Relaxed structures: I4/mmm In(110) on P213 PdGa(100)

2 cells of In(110) on 1 of PdGa(100), with [001] along [010]; the film is strained by +4.5% and +3.6% in the plane and −6.1% along its normal. The learned potential PET-MAD placed the film on the substrate, for up to three pairs of terminations. DFT then relaxed up to 6 Å on each side of the interface, with the rest of the substrate held and the rest of the film rigid, and the same atoms of each slab alone.

The interface (Ga10In10Pd10), relaxed in r2SCAN+rVV10:
30
Lattice="4.8894 0 0 0 4.8894 0 0 0 34.56" pbc="T T F"
Ga 1.675 1.848 6.625
Pd 0.782 4.258 6.678
Ga 3.239 4.172 7.314
Pd 4.151 1.752 7.525
Pd 1.731 0.761 9.018
Ga 0.75 3.23 9.008
Ga 4.113 0.781 9.889
Pd 3.151 3.185 9.957
Ga 1.677 1.677 11.436
Pd 0.696 4.193 11.364
Ga 3.198 4.147 12.32
Pd 4.181 1.757 12.385
Pd 1.745 0.724 13.819
Ga 0.754 3.229 13.859
Ga 4.135 0.791 14.758
Pd 3.137 3.183 14.796
Pd 0.712 4.227 16.268
Ga 1.659 1.723 16.359
Ga 3.166 4.258 17.139
Pd 4.147 1.851 17.189
In 0.679 3.433 19.04
In 2.95 1.051 19.456
In 0.549 0.85 21.337
In 3.08 3.408 21.364
In 3.014 0.876 23.503
In 0.569 3.321 23.503
In 0.57 0.871 25.694
In 3.015 3.315 25.694
In 3.015 0.875 27.887
In 0.57 3.32 27.887

The strained slab of I4/mmm In(110) alone (In10), relaxed in r2SCAN+rVV10:
10
Lattice="4.8894 0 0 0 4.8894 0 0 0 22.4" pbc="T T F"
In 3.026 0.922 6.968
In 0.573 3.372 6.969
In 0.583 0.922 9.135
In 3.025 3.364 9.135
In 3.031 0.915 11.198
In 0.586 3.36 11.198
In 0.587 0.91 13.39
In 3.032 3.355 13.39
In 3.032 0.914 15.582
In 0.587 3.359 15.582
